Relaxed surfaces of ScHf9N12 (C2/m)

Miller indices refer to the conventional cell with roughly a = 5.5 Å, b = 9.6 Å, c = 11.0 Å, beta = 109.5°. A slab's termination, or an adsorbate's site, needn't be the most stable one. Unless it was free, the lattice is the bulk crystal's, which may come from another functional.

A (10-2) slab with H added as an adsorbate (1 H, 36 Hf, 48 N and 4 Sc atoms), relaxed in RPBE with the first 44 atoms held:
89
Lattice="9.6613 0 0 0 12.8768 0 0 0 21.985" pbc="T T F"
N 0 3.266 6.14
N 0 9.69 6.126
Sc 4.831 1.638 6.3
N 0 6.409 6.325
N 3.032 0.099 6.411
N 6.629 0.099 6.411
N 3.044 3.149 6.412
N 6.617 3.149 6.412
N 3.106 6.581 6.376
N 6.555 6.581 6.376
Hf 4.831 8.01 6.353
N 3.087 9.573 6.425
N 6.574 9.573 6.425
N 0 12.833 6.374
Hf 1.564 1.654 6.523
Hf 8.097 1.654 6.523
Hf 1.658 4.81 6.453
Hf 8.003 4.81 6.453
Hf 1.564 8.093 6.519
Hf 8.097 8.093 6.519
Hf 1.662 11.25 6.465
Hf 7.999 11.25 6.465
N 4.831 1.627 8.413
N 4.831 8.072 8.43
Hf 3.307 0.001 8.58
Hf 6.354 0.001 8.58
N 1.683 1.552 8.621
N 7.978 1.552 8.621
Hf 3.27 3.239 8.617
Hf 6.391 3.239 8.617
N 1.672 4.877 8.563
N 7.989 4.877 8.563
Hf 0 6.417 8.608
Hf 3.303 6.423 8.633
Hf 6.358 6.423 8.633
N 1.656 7.998 8.623
N 8.005 7.998 8.623
Hf 3.252 9.663 8.65
Hf 6.409 9.663 8.65
N 1.717 11.306 8.565
N 7.944 11.306 8.565
Sc 0 12.843 8.606
N 4.831 4.811 8.655
N 4.831 11.267 8.728
N 0 0.003 10.749
N 0 6.441 10.829
Hf 1.553 1.628 10.867
Hf 8.107 1.628 10.868
N 3.172 3.263 10.864
N 6.489 3.263 10.864
Hf 1.514 4.814 10.856
Hf 8.147 4.813 10.86
Hf 4.831 4.85 10.878
N 3.156 6.38 10.918
N 6.505 6.381 10.92
Hf 1.565 8.007 10.867
Hf 8.096 8.007 10.868
N 3.141 9.705 10.857
N 6.521 9.707 10.858
Hf 1.529 11.255 10.907
Sc 4.831 11.295 10.876
Hf 8.132 11.256 10.909
N 3.113 12.812 10.909
N 6.548 12.814 10.91
N 0 3.189 11.035
N 0.001 9.635 11.078
Hf 3.167 0.012 13.014
Hf 6.492 0.016 13.017
N 1.803 1.667 13.024
N 7.857 1.666 13.023
Hf 3.274 3.158 12.975
Hf 6.388 3.16 12.976
Hf 3.168 6.446 13.031
Hf 6.49 6.45 13.033
Hf 3.269 9.6 12.962
Hf 6.395 9.603 12.964
N 1.735 4.698 13.103
N 7.929 4.696 13.103
N 1.789 8.11 13.069
N 7.874 8.109 13.069
N 1.799 11.154 13.059
N 7.864 11.154 13.06
N 4.83 11.287 13.102
N 4.83 4.855 13.156
Sc 0.001 9.613 13.186
N 4.831 1.567 13.345
N 4.831 7.993 13.336
Hf 0 3.37 13.35
H 9.658 3.067 15.238

A (10-2) slab with H added as an adsorbate (1 H, 36 Hf, 48 N and 4 Sc atoms), relaxed in RPBE with the first 44 atoms held:
89
Lattice="9.6613 0 0 0 12.8768 0 0 0 21.985" pbc="T T F"
N 0 3.266 6.14
N 0 9.69 6.126
Sc 4.831 1.638 6.3
N 0 6.409 6.325
N 3.032 0.099 6.411
N 6.629 0.099 6.411
N 3.044 3.149 6.412
N 6.617 3.149 6.412
N 3.106 6.581 6.376
N 6.555 6.581 6.376
Hf 4.831 8.01 6.353
N 3.087 9.573 6.425
N 6.574 9.573 6.425
N 0 12.833 6.374
Hf 1.564 1.654 6.523
Hf 8.097 1.654 6.523
Hf 1.658 4.81 6.453
Hf 8.003 4.81 6.453
Hf 1.564 8.093 6.519
Hf 8.097 8.093 6.519
Hf 1.662 11.25 6.465
Hf 7.999 11.25 6.465
N 4.831 1.627 8.413
N 4.831 8.072 8.43
Hf 3.307 0.001 8.58
Hf 6.354 0.001 8.58
N 1.683 1.552 8.621
N 7.978 1.552 8.621
Hf 3.27 3.239 8.617
Hf 6.391 3.239 8.617
N 1.672 4.877 8.563
N 7.989 4.877 8.563
Hf 0 6.417 8.608
Hf 3.303 6.423 8.633
Hf 6.358 6.423 8.633
N 1.656 7.998 8.623
N 8.005 7.998 8.623
Hf 3.252 9.663 8.65
Hf 6.409 9.663 8.65
N 1.717 11.306 8.565
N 7.944 11.306 8.565
Sc 0 12.843 8.606
N 4.831 4.811 8.655
N 4.831 11.267 8.728
Hf 1.568 1.587 10.824
Hf 8.077 1.586 10.839
Hf 1.532 4.834 10.841
Hf 8.134 4.838 10.841
N 0.004 6.445 10.834
Hf 1.582 8.004 10.843
Hf 8.133 11.257 10.816
N 9.654 12.87 10.784
N 3.173 3.258 10.861
N 6.493 3.267 10.866
Hf 4.832 4.847 10.879
N 3.162 6.383 10.921
N 6.507 6.387 10.92
Hf 8.097 8.025 10.861
N 3.151 9.701 10.863
N 6.521 9.715 10.91
Hf 1.51 11.244 10.89
Sc 4.837 11.285 10.882
N 3.099 12.822 10.926
N 6.535 12.825 10.909
N 0.001 3.189 11.057
N 9.659 9.62 11.066
Hf 6.375 0.099 12.993
Hf 3.266 3.161 12.956
Hf 6.406 3.205 12.967
Hf 3.175 6.423 13.029
Hf 6.502 6.451 13.028
Hf 3.284 9.605 12.953
Hf 6.404 9.6 13
Hf 3.116 12.868 13.02
N 1.731 1.689 13.077
N 7.89 1.677 13.074
Hf 0.013 3.254 13.129
N 1.729 4.688 13.11
N 7.943 4.693 13.113
N 1.793 8.102 13.085
N 7.891 8.115 13.087
N 1.783 11.138 13.092
N 4.826 11.307 13.119
N 4.832 4.858 13.175
Sc 0.086 9.457 13.175
N 7.902 11.214 13.195
N 4.815 1.572 13.346
N 4.87 8.032 13.341
H 8.648 11.763 13.646

A (10-2) slab with S added as an adsorbate (36 Hf, 48 N, 1 S and 4 Sc atoms), relaxed in RPBE with the first 44 atoms held:
89
Lattice="9.6613 0 0 0 12.8768 0 0 0 21.985" pbc="T T F"
N 0 3.266 6.14
N 0 9.69 6.126
Sc 4.831 1.638 6.3
N 0 6.409 6.325
N 3.032 0.099 6.411
N 6.629 0.099 6.411
N 3.044 3.149 6.412
N 6.617 3.149 6.412
N 3.106 6.581 6.376
N 6.555 6.581 6.376
Hf 4.831 8.01 6.353
N 3.087 9.573 6.425
N 6.574 9.573 6.425
N 0 12.833 6.374
Hf 1.564 1.654 6.523
Hf 8.097 1.654 6.523
Hf 1.658 4.81 6.453
Hf 8.003 4.81 6.453
Hf 1.564 8.093 6.519
Hf 8.097 8.093 6.519
Hf 1.662 11.25 6.465
Hf 7.999 11.25 6.465
N 4.831 1.627 8.413
N 4.831 8.072 8.43
Hf 3.307 0.001 8.58
Hf 6.354 0.001 8.58
N 1.683 1.552 8.621
N 7.978 1.552 8.621
Hf 3.27 3.239 8.617
Hf 6.391 3.239 8.617
N 1.672 4.877 8.563
N 7.989 4.877 8.563
Hf 0 6.417 8.608
Hf 3.303 6.423 8.633
Hf 6.358 6.423 8.633
N 1.656 7.998 8.623
N 8.005 7.998 8.623
Hf 3.252 9.663 8.65
Hf 6.409 9.663 8.65
N 1.717 11.306 8.565
N 7.944 11.306 8.565
Sc 0 12.843 8.606
N 4.831 4.811 8.655
N 4.831 11.267 8.728
N 3.115 3.305 10.744
N 0.008 0.017 10.75
N 0 6.431 10.817
Hf 8.09 1.611 10.863
Hf 1.608 1.656 10.885
N 6.448 3.24 10.88
Hf 4.751 4.768 10.905
Hf 8.112 4.809 10.859
N 6.494 6.345 10.938
N 3.153 6.377 10.896
Hf 1.561 8.017 10.861
Hf 8.1 8.019 10.867
N 3.149 9.711 10.855
N 6.526 9.704 10.863
Hf 1.535 11.266 10.908
Sc 4.858 11.289 10.874
Hf 8.143 11.258 10.908
N 3.134 12.82 10.893
N 6.561 12.826 10.947
Hf 1.514 4.79 10.966
N 0.005 9.635 11.073
N 9.643 3.188 11.15
N 1.875 1.635 12.95
Hf 3.228 0.028 12.999
Hf 6.256 3.127 12.987
N 1.813 4.803 13.017
Hf 6.496 6.437 13.047
Hf 3.185 6.469 13.018
Hf 3.281 9.615 12.956
Hf 6.405 9.59 12.966
N 1.826 11.169 13.05
N 7.901 1.707 13.096
N 1.799 8.132 13.056
N 7.876 8.082 13.06
N 7.885 11.152 13.082
N 4.868 11.289 13.097
Hf 6.52 12.859 13.06
N 7.875 4.654 13.155
N 4.798 4.821 13.17
Sc 0.023 9.617 13.187
N 4.852 8.003 13.339
Hf 9.478 3.234 13.379
N 4.832 1.543 13.485
Hf 3.011 3.183 13.656
S 1.319 3.165 15.505

A (10-2) slab with S added as an adsorbate (36 Hf, 48 N, 1 S and 4 Sc atoms), relaxed in RPBE with the first 44 atoms held:
89
Lattice="9.6613 0 0 0 12.8768 0 0 0 21.985" pbc="T T F"
N 0 3.266 6.14
N 0 9.69 6.126
Sc 4.831 1.638 6.3
N 0 6.409 6.325
N 3.032 0.099 6.411
N 6.629 0.099 6.411
N 3.044 3.149 6.412
N 6.617 3.149 6.412
N 3.106 6.581 6.376
N 6.555 6.581 6.376
Hf 4.831 8.01 6.353
N 3.087 9.573 6.425
N 6.574 9.573 6.425
N 0 12.833 6.374
Hf 1.564 1.654 6.523
Hf 8.097 1.654 6.523
Hf 1.658 4.81 6.453
Hf 8.003 4.81 6.453
Hf 1.564 8.093 6.519
Hf 8.097 8.093 6.519
Hf 1.662 11.25 6.465
Hf 7.999 11.25 6.465
N 4.831 1.627 8.413
N 4.831 8.072 8.43
Hf 3.307 0.001 8.58
Hf 6.354 0.001 8.58
N 1.683 1.552 8.621
N 7.978 1.552 8.621
Hf 3.27 3.239 8.617
Hf 6.391 3.239 8.617
N 1.672 4.877 8.563
N 7.989 4.877 8.563
Hf 0 6.417 8.608
Hf 3.303 6.423 8.633
Hf 6.358 6.423 8.633
N 1.656 7.998 8.623
N 8.005 7.998 8.623
Hf 3.252 9.663 8.65
Hf 6.409 9.663 8.65
N 1.717 11.306 8.565
N 7.944 11.306 8.565
Sc 0 12.843 8.606
N 4.831 4.811 8.655
N 4.831 11.267 8.728
N 0 0.008 10.746
N 0 6.432 10.817
Hf 1.547 1.633 10.871
Hf 8.114 1.633 10.871
N 3.173 3.265 10.865
N 6.489 3.265 10.865
Hf 1.508 4.793 10.911
Hf 8.153 4.793 10.911
Hf 4.831 4.851 10.876
N 3.157 6.376 10.912
N 6.505 6.376 10.912
Hf 1.568 8.008 10.867
Hf 8.093 8.008 10.867
N 3.139 9.704 10.856
N 6.522 9.704 10.856
Hf 1.53 11.256 10.913
Sc 4.831 11.295 10.877
Hf 8.131 11.256 10.913
N 3.114 12.807 10.908
N 6.547 12.807 10.908
N 0 3.192 11
N 0 9.632 11.075
Hf 3.172 0.014 13.019
Hf 6.489 0.014 13.019
N 1.809 1.659 13.011
N 7.852 1.659 13.011
Hf 3.271 3.16 12.999
Hf 6.39 3.16 12.999
Hf 3.162 6.44 13.037
Hf 6.499 6.44 13.037
Hf 3.27 9.598 12.967
Hf 6.391 9.598 12.967
N 1.788 4.72 13.068
N 7.873 4.72 13.068
N 4.831 4.848 13.136
N 1.787 8.111 13.056
N 7.875 8.111 13.056
N 1.797 11.15 13.052
N 7.864 11.15 13.052
N 4.831 11.285 13.099
Sc 0 9.605 13.19
N 4.831 1.556 13.338
N 4.831 8.004 13.339
Hf 0 3.264 13.512
S 0 3.15 15.797

A (10-2) slab (36 Hf, 48 N and 4 Sc atoms), relaxed in RPBE with the first 44 atoms held:
88
Lattice="9.6613 0 0 0 12.8768 0 0 0 21.985" pbc="T T F"
N 0 3.266 6.14
N 0 9.69 6.126
Sc 4.831 1.638 6.3
N 0 6.409 6.325
N 3.032 0.099 6.411
N 6.629 0.099 6.411
N 3.044 3.149 6.412
N 6.617 3.149 6.412
N 3.106 6.581 6.376
N 6.555 6.581 6.376
Hf 4.831 8.01 6.353
N 3.087 9.573 6.425
N 6.574 9.573 6.425
N 0 12.833 6.374
Hf 1.564 1.654 6.523
Hf 8.097 1.654 6.523
Hf 1.658 4.81 6.453
Hf 8.003 4.81 6.453
Hf 1.564 8.093 6.519
Hf 8.097 8.093 6.519
Hf 1.662 11.25 6.465
Hf 7.999 11.25 6.465
N 4.831 1.627 8.413
N 4.831 8.072 8.43
Hf 3.307 0.001 8.58
Hf 6.354 0.001 8.58
N 1.683 1.552 8.621
N 7.978 1.552 8.621
Hf 3.27 3.239 8.617
Hf 6.391 3.239 8.617
N 1.672 4.877 8.563
N 7.989 4.877 8.563
Hf 0 6.417 8.608
Hf 3.303 6.423 8.633
Hf 6.358 6.423 8.633
N 1.656 7.998 8.623
N 8.005 7.998 8.623
Hf 3.252 9.663 8.65
Hf 6.409 9.663 8.65
N 1.717 11.306 8.565
N 7.944 11.306 8.565
Sc 0 12.843 8.606
N 4.831 4.811 8.655
N 4.831 11.267 8.728
Hf 1.578 1.592 10.835
Hf 8.081 1.592 10.835
Hf 1.53 4.837 10.849
Hf 8.131 4.836 10.849
N 0 6.444 10.83
N 0 12.875 10.757
N 3.171 3.259 10.863
N 6.49 3.259 10.862
Hf 4.831 4.846 10.878
N 3.157 6.382 10.922
N 6.504 6.382 10.922
Hf 1.562 8.018 10.869
Hf 8.1 8.018 10.869
N 3.146 9.705 10.862
N 6.515 9.705 10.863
Hf 1.524 11.254 10.899
Sc 4.831 11.295 10.879
Hf 8.137 11.254 10.901
N 3.112 12.828 10.919
N 6.549 12.828 10.919
N -0.001 3.187 11.055
N 0 9.631 11.074
Hf 3.166 0.008 13.021
Hf 6.494 0.008 13.021
Hf 3.266 3.166 12.966
Hf 6.393 3.166 12.965
Hf 3.171 6.448 13.033
Hf 6.491 6.448 13.033
Hf 3.267 9.605 12.962
Hf 6.396 9.605 12.962
N 1.742 1.684 13.057
N 7.915 1.687 13.058
Hf 0.002 3.248 13.129
N 1.722 4.679 13.108
N 7.934 4.678 13.108
N 1.789 8.11 13.073
N 7.871 8.109 13.073
N 1.797 11.158 13.074
N 7.863 11.159 13.074
N 4.83 11.3 13.109
N 4.83 4.847 13.162
Sc 0.004 9.624 13.186
N 4.83 7.991 13.346
N 4.83 1.565 13.359

A (132) slab with H added as an adsorbate (1 H, 36 Hf, 48 N and 4 Sc atoms), relaxed in RPBE with the first 44 atoms held:
89
Lattice="9.6394 0 0 3.1261 12.8186 0 0 0 22.0746" pbc="T T F"
N 9.625 9.553 6.137
N 3.189 3.192 6.152
N 3.199 0.045 6.397
N 6.251 3.312 6.449
Hf 8.011 4.699 6.414
N 3.06 6.316 6.428
N 6.538 6.286 6.408
N 9.597 6.385 6.378
N 3.021 9.709 6.432
Hf 4.75 11.069 6.418
N 3.285 12.663 6.37
N 9.458 12.716 6.448
Hf 1.514 1.54 6.49
Hf 4.78 1.68 6.47
N 9.729 3.266 6.456
Hf 1.633 4.737 6.517
Hf 4.795 4.917 6.478
Hf 7.957 8.031 6.495
Hf 11.196 8.085 6.487
N 6.504 9.682 6.476
Sc 8.001 11.184 6.457
Hf 11.159 11.288 6.463
N 8.004 4.77 8.495
N 4.778 11.177 8.499
Hf 6.476 0.004 8.581
N 1.509 1.543 8.605
N 4.867 1.566 8.566
N 1.505 4.841 8.627
N 4.826 4.84 8.595
Hf 3.24 6.429 8.609
N 7.949 7.99 8.598
N 11.233 7.976 8.599
N 11.225 11.281 8.588
Hf 3.176 0.029 8.692
Hf 9.586 3.133 8.684
Hf 6.385 3.224 8.682
Hf 6.368 6.429 8.698
Hf 9.575 6.458 8.698
Hf 3.167 9.596 8.681
Hf 6.38 9.601 8.676
N 7.879 11.292 8.683
Sc 3.146 12.777 8.676
N 7.999 1.642 8.794
N 4.793 8.026 8.756
N 3.146 6.4 10.826
N 9.57 12.788 10.783
Hf 1.635 1.574 10.873
Sc 4.78 1.64 10.864
N 9.685 3.14 10.91
Hf 1.557 4.831 10.888
Hf 4.774 4.83 10.892
Hf 8.004 7.963 10.883
Hf 11.217 7.999 10.854
N 6.43 9.585 10.948
Hf 11.192 11.193 10.881
Hf 7.988 11.295 10.884
N 9.578 0.039 11.005
N 3.293 0.056 10.968
Hf 7.97 1.595 10.989
N 6.344 3.138 11.008
N 6.35 6.445 10.989
N 9.621 6.432 10.99
Hf 4.685 7.998 10.95
N 3.117 9.597 10.972
N 3.154 3.249 11.072
N 9.573 9.659 11.081
Hf 3.275 0.055 13.076
N 8.122 1.695 13.136
Hf 6.341 3.04 13.112
Sc 9.62 3.19 13.102
N 1.44 4.746 13.111
Hf 6.29 6.416 13.082
Hf 9.711 6.467 13.08
Hf 3.147 9.514 13.083
Hf 6.314 9.689 13.051
N 11.326 11.111 13.133
N 7.85 11.156 13.128
Hf 3.141 12.742 13.099
N 1.607 1.573 13.194
N 4.649 1.747 13.216
Hf 3.17 3.363 13.152
N 4.931 4.695 13.165
N 7.989 8.038 13.212
N 4.894 8.08 13.179
N 11.051 8.138 13.184
Hf 9.56 9.746 13.16
N 4.75 11.23 13.413
N 7.969 4.877 13.707
H 7.987 4.864 14.744

A (132) slab with H added as an adsorbate (1 H, 36 Hf, 48 N and 4 Sc atoms), relaxed in RPBE with the first 44 atoms held:
89
Lattice="9.6394 0 0 3.1261 12.8186 0 0 0 22.0746" pbc="T T F"
N 9.625 9.553 6.137
N 3.189 3.192 6.152
N 3.199 0.045 6.397
N 6.251 3.312 6.449
Hf 8.011 4.699 6.414
N 3.06 6.316 6.428
N 6.538 6.286 6.408
N 9.597 6.385 6.378
N 3.021 9.709 6.432
Hf 4.75 11.069 6.418
N 3.285 12.663 6.37
N 9.458 12.716 6.448
Hf 1.514 1.54 6.49
Hf 4.78 1.68 6.47
N 9.729 3.266 6.456
Hf 1.633 4.737 6.517
Hf 4.795 4.917 6.478
Hf 7.957 8.031 6.495
Hf 11.196 8.085 6.487
N 6.504 9.682 6.476
Sc 8.001 11.184 6.457
Hf 11.159 11.288 6.463
N 8.004 4.77 8.495
N 4.778 11.177 8.499
Hf 6.476 0.004 8.581
N 1.509 1.543 8.605
N 4.867 1.566 8.566
N 1.505 4.841 8.627
N 4.826 4.84 8.595
Hf 3.24 6.429 8.609
N 7.949 7.99 8.598
N 11.233 7.976 8.599
N 11.225 11.281 8.588
Hf 3.176 0.029 8.692
Hf 9.586 3.133 8.684
Hf 6.385 3.224 8.682
Hf 6.368 6.429 8.698
Hf 9.575 6.458 8.698
Hf 3.167 9.596 8.681
Hf 6.38 9.601 8.676
N 7.879 11.292 8.683
Sc 3.146 12.777 8.676
N 7.999 1.642 8.794
N 4.793 8.026 8.756
N 3.134 6.399 10.828
N 9.583 12.801 10.806
Hf 1.631 1.564 10.882
Hf 7.963 1.591 10.947
Sc 4.801 1.654 10.885
N 9.666 3.112 10.929
Hf 1.546 4.822 10.89
Hf 4.761 4.84 10.875
Hf 8.003 7.966 10.869
Hf 11.206 7.99 10.868
N 6.432 9.589 10.946
Hf 11.205 11.201 10.892
Hf 8 11.291 10.882
N 9.595 0.033 11
N 3.314 0.067 10.97
N 6.357 3.164 10.976
N 9.619 6.427 10.974
N 6.34 6.459 10.969
Hf 4.689 7.997 10.957
N 3.108 9.579 10.981
N 3.15 3.252 11.076
N 9.575 9.654 11.08
Hf 6.316 9.687 13.049
Hf 3.348 0.075 13.081
Hf 6.369 3.247 13.082
Sc 9.57 3.22 13.118
N 1.399 4.711 13.117
N 4.894 4.739 13.148
Hf 6.364 6.387 13.078
Hf 9.608 6.385 13.074
Hf 3.124 9.457 13.096
N 7.869 11.16 13.133
Hf 3.268 12.66 13.092
N 1.629 1.554 13.191
N 4.676 1.778 13.212
Hf 3.164 3.349 13.153
N 7.982 8.036 13.203
N 4.886 8.108 13.16
N 11.038 8.123 13.174
Hf 9.565 9.717 13.159
N 11.351 11.109 13.151
N 8.097 1.622 13.277
N 7.929 4.858 13.421
N 4.791 11.224 13.42
H 7.407 0.936 13.624

A (132) slab with H added as an adsorbate (1 H, 36 Hf, 48 N and 4 Sc atoms), relaxed in RPBE with the first 44 atoms held:
89
Lattice="9.6394 0 0 3.1261 12.8186 0 0 0 22.0746" pbc="T T F"
N 9.625 9.553 6.137
N 3.189 3.192 6.152
N 3.199 0.045 6.397
N 6.251 3.312 6.449
Hf 8.011 4.699 6.414
N 3.06 6.316 6.428
N 6.538 6.286 6.408
N 9.597 6.385 6.378
N 3.021 9.709 6.432
Hf 4.75 11.069 6.418
N 3.285 12.663 6.37
N 9.458 12.716 6.448
Hf 1.514 1.54 6.49
Hf 4.78 1.68 6.47
N 9.729 3.266 6.456
Hf 1.633 4.737 6.517
Hf 4.795 4.917 6.478
Hf 7.957 8.031 6.495
Hf 11.196 8.085 6.487
N 6.504 9.682 6.476
Sc 8.001 11.184 6.457
Hf 11.159 11.288 6.463
N 8.004 4.77 8.495
N 4.778 11.177 8.499
Hf 6.476 0.004 8.581
N 1.509 1.543 8.605
N 4.867 1.566 8.566
N 1.505 4.841 8.627
N 4.826 4.84 8.595
Hf 3.24 6.429 8.609
N 7.949 7.99 8.598
N 11.233 7.976 8.599
N 11.225 11.281 8.588
Hf 3.176 0.029 8.692
Hf 9.586 3.133 8.684
Hf 6.385 3.224 8.682
Hf 6.368 6.429 8.698
Hf 9.575 6.458 8.698
Hf 3.167 9.596 8.681
Hf 6.38 9.601 8.676
N 7.879 11.292 8.683
Sc 3.146 12.777 8.676
N 7.999 1.642 8.794
N 4.793 8.026 8.756
N 3.142 6.4 10.816
N 9.595 12.774 10.783
Hf 1.59 1.512 10.924
Sc 4.781 1.666 10.896
N 9.712 3.112 10.9
Hf 1.548 4.803 10.9
Hf 4.765 4.843 10.893
Hf 8.001 7.966 10.873
Hf 11.202 7.999 10.869
N 6.435 9.584 10.948
Hf 11.245 11.238 10.943
Hf 8.012 11.285 10.888
N 3.313 0.064 10.981
N 9.564 0.058 10.966
Hf 8.002 1.581 11.028
N 6.331 3.156 10.967
N 9.629 6.43 10.977
N 6.342 6.452 10.975
Hf 4.708 8.003 10.958
N 3.113 9.575 10.988
N 3.156 3.257 11.083
N 9.58 9.653 11.087
Hf 3.342 0.073 13.099
N 8.043 1.809 13.101
Hf 6.422 3.159 13.108
N 1.421 4.735 13.098
N 4.896 4.736 13.131
Hf 6.376 6.349 13.089
Hf 9.61 6.379 13.083
N 4.886 8.105 13.146
Hf 3.138 9.453 13.112
Hf 6.314 9.685 13.06
N 11.353 11.079 13.124
N 7.858 11.156 13.115
N 1.625 1.535 13.155
N 4.646 1.773 13.193
Sc 9.57 3.222 13.153
Hf 3.189 3.368 13.156
N 7.986 8.045 13.197
N 11.041 8.128 13.168
Hf 9.569 9.719 13.164
N 7.948 4.896 13.437
Hf 3.227 12.665 13.417
N 4.771 11.212 13.455
H 9.49 0.179 15.268

A (132) slab with S added as an adsorbate (36 Hf, 48 N, 1 S and 4 Sc atoms), relaxed in RPBE with the first 44 atoms held:
89
Lattice="9.6394 0 0 3.1261 12.8186 0 0 0 22.0746" pbc="T T F"
N 9.625 9.553 6.137
N 3.189 3.192 6.152
N 3.199 0.045 6.397
N 6.251 3.312 6.449
Hf 8.011 4.699 6.414
N 3.06 6.316 6.428
N 6.538 6.286 6.408
N 9.597 6.385 6.378
N 3.021 9.709 6.432
Hf 4.75 11.069 6.418
N 3.285 12.663 6.37
N 9.458 12.716 6.448
Hf 1.514 1.54 6.49
Hf 4.78 1.68 6.47
N 9.729 3.266 6.456
Hf 1.633 4.737 6.517
Hf 4.795 4.917 6.478
Hf 7.957 8.031 6.495
Hf 11.196 8.085 6.487
N 6.504 9.682 6.476
Sc 8.001 11.184 6.457
Hf 11.159 11.288 6.463
N 8.004 4.77 8.495
N 4.778 11.177 8.499
Hf 6.476 0.004 8.581
N 1.509 1.543 8.605
N 4.867 1.566 8.566
N 1.505 4.841 8.627
N 4.826 4.84 8.595
Hf 3.24 6.429 8.609
N 7.949 7.99 8.598
N 11.233 7.976 8.599
N 11.225 11.281 8.588
Hf 3.176 0.029 8.692
Hf 9.586 3.133 8.684
Hf 6.385 3.224 8.682
Hf 6.368 6.429 8.698
Hf 9.575 6.458 8.698
Hf 3.167 9.596 8.681
Hf 6.38 9.601 8.676
N 7.879 11.292 8.683
Sc 3.146 12.777 8.676
N 7.999 1.642 8.794
N 4.793 8.026 8.756
N 3.165 6.406 10.813
N 9.583 12.772 10.773
N 3.278 0.077 10.945
Hf 1.616 1.578 10.895
Sc 4.795 1.627 10.89
N 9.705 3.131 10.887
Hf 1.565 4.816 10.896
Hf 4.766 4.823 10.903
Hf 8.047 8.01 10.914
Hf 11.214 8.017 10.906
N 6.482 9.537 10.887
Hf 7.985 11.194 10.919
Hf 11.152 11.187 10.938
N 9.579 0.038 11.028
Hf 7.969 1.585 10.99
N 6.347 3.133 10.99
N 6.323 6.449 10.967
N 9.667 6.43 10.975
Hf 4.792 8.092 11.013
N 3.134 9.582 11.017
N 3.164 3.25 11.07
N 9.573 9.648 11.116
N 7.769 11.236 12.978
Hf 3.297 0.053 13.075
N 1.607 1.557 13.149
N 8.129 1.688 13.13
Hf 6.408 3.112 13.113
Sc 9.557 3.256 13.12
N 1.447 4.722 13.095
N 4.923 4.7 13.124
Hf 6.424 6.323 13.089
Hf 9.643 6.388 13.091
N 8.002 7.871 13.051
Hf 3.181 9.529 13.148
Hf 3.142 12.762 13.129
N 4.647 1.752 13.192
Hf 3.184 3.346 13.155
N 4.932 8.157 13.164
N 11.035 8.163 13.184
N 11.328 11.109 13.154
N 7.965 4.838 13.415
Hf 9.567 9.728 13.411
Hf 6.392 9.71 13.513
N 4.756 11.223 13.531
S 8.022 9.617 15.476

A (132) slab with S added as an adsorbate (36 Hf, 48 N, 1 S and 4 Sc atoms), relaxed in RPBE with the first 44 atoms held:
89
Lattice="9.6394 0 0 3.1261 12.8186 0 0 0 22.0746" pbc="T T F"
N 9.625 9.553 6.137
N 3.189 3.192 6.152
N 3.199 0.045 6.397
N 6.251 3.312 6.449
Hf 8.011 4.699 6.414
N 3.06 6.316 6.428
N 6.538 6.286 6.408
N 9.597 6.385 6.378
N 3.021 9.709 6.432
Hf 4.75 11.069 6.418
N 3.285 12.663 6.37
N 9.458 12.716 6.448
Hf 1.514 1.54 6.49
Hf 4.78 1.68 6.47
N 9.729 3.266 6.456
Hf 1.633 4.737 6.517
Hf 4.795 4.917 6.478
Hf 7.957 8.031 6.495
Hf 11.196 8.085 6.487
N 6.504 9.682 6.476
Sc 8.001 11.184 6.457
Hf 11.159 11.288 6.463
N 8.004 4.77 8.495
N 4.778 11.177 8.499
Hf 6.476 0.004 8.581
N 1.509 1.543 8.605
N 4.867 1.566 8.566
N 1.505 4.841 8.627
N 4.826 4.84 8.595
Hf 3.24 6.429 8.609
N 7.949 7.99 8.598
N 11.233 7.976 8.599
N 11.225 11.281 8.588
Hf 3.176 0.029 8.692
Hf 9.586 3.133 8.684
Hf 6.385 3.224 8.682
Hf 6.368 6.429 8.698
Hf 9.575 6.458 8.698
Hf 3.167 9.596 8.681
Hf 6.38 9.601 8.676
N 7.879 11.292 8.683
Sc 3.146 12.777 8.676
N 7.999 1.642 8.794
N 4.793 8.026 8.756
N 9.751 3.093 10.804
N 3.14 6.387 10.812
N 9.59 12.78 10.78
Hf 1.666 1.617 10.948
Hf 1.558 4.751 10.948
Hf 4.746 4.805 10.938
Hf 7.982 7.973 10.872
Hf 11.196 7.986 10.878
N 6.419 9.585 10.95
Hf 11.181 11.218 10.91
Hf 7.998 11.279 10.891
N 9.555 0.036 11.012
N 3.332 0.077 10.972
Sc 4.806 1.671 10.951
Hf 8.038 1.668 11.036
N 6.378 3.153 11.02
N 6.33 6.443 10.993
N 9.616 6.436 10.961
Hf 4.71 7.995 10.966
N 3.099 9.566 10.982
N 3.156 3.252 11.118
N 9.566 9.649 11.073
N 1.347 4.788 13.011
Hf 3.338 0.077 13.122
N 1.619 1.399 13.056
Hf 6.376 6.351 13.117
Hf 9.601 6.365 13.075
N 4.871 8.101 13.14
N 11.024 8.127 13.15
Hf 3.133 9.489 13.106
Hf 6.284 9.698 13.063
N 11.313 11.087 13.106
N 7.844 11.153 13.103
Hf 3.179 12.724 13.114
N 4.659 1.775 13.211
N 8.18 1.755 13.171
Hf 6.477 3.163 13.162
N 4.933 4.721 13.166
N 7.967 8.046 13.183
Hf 9.555 9.702 13.16
Hf 3.201 3.377 13.434
N 4.728 11.19 13.43
N 7.94 4.886 13.533
Sc 9.702 3.236 13.664
S 1.876 3.141 15.529
